Relaxed structures: Cmcm VB(010) on Pm-3m RuAl(100)

1 cell of VB(010) on 1 of RuAl(100), with [100] along [010]; the film is strained by +0.8% and −1.7% in the plane and +0.3% along its normal. The learned potential PET-MAD placed the film on the substrate, for up to three pairs of terminations. DFT then relaxed up to 6 Å on each side of the interface, with the rest of the substrate held and the rest of the film rigid, and the same atoms of each slab alone.

The strained slab of Cmcm VB(010) alone (6 B and 6 V atoms), relaxed in r2SCAN+rVV10:
12
Lattice="2.9786 0 0 0 2.9786 0 0 0 24" pbc="T T F"
V 1.49 1.484 6.859
B 0 2.974 7.486
B 0 1.484 8.475
V 1.49 2.974 9.168
V 0 1.484 10.823
B 1.49 2.973 11.499
B 1.489 1.484 12.503
V 0.001 2.974 13.178
V 1.49 1.484 14.81
B 0 2.973 15.502
B 0.001 1.481 16.507
V 1.49 2.972 17.082
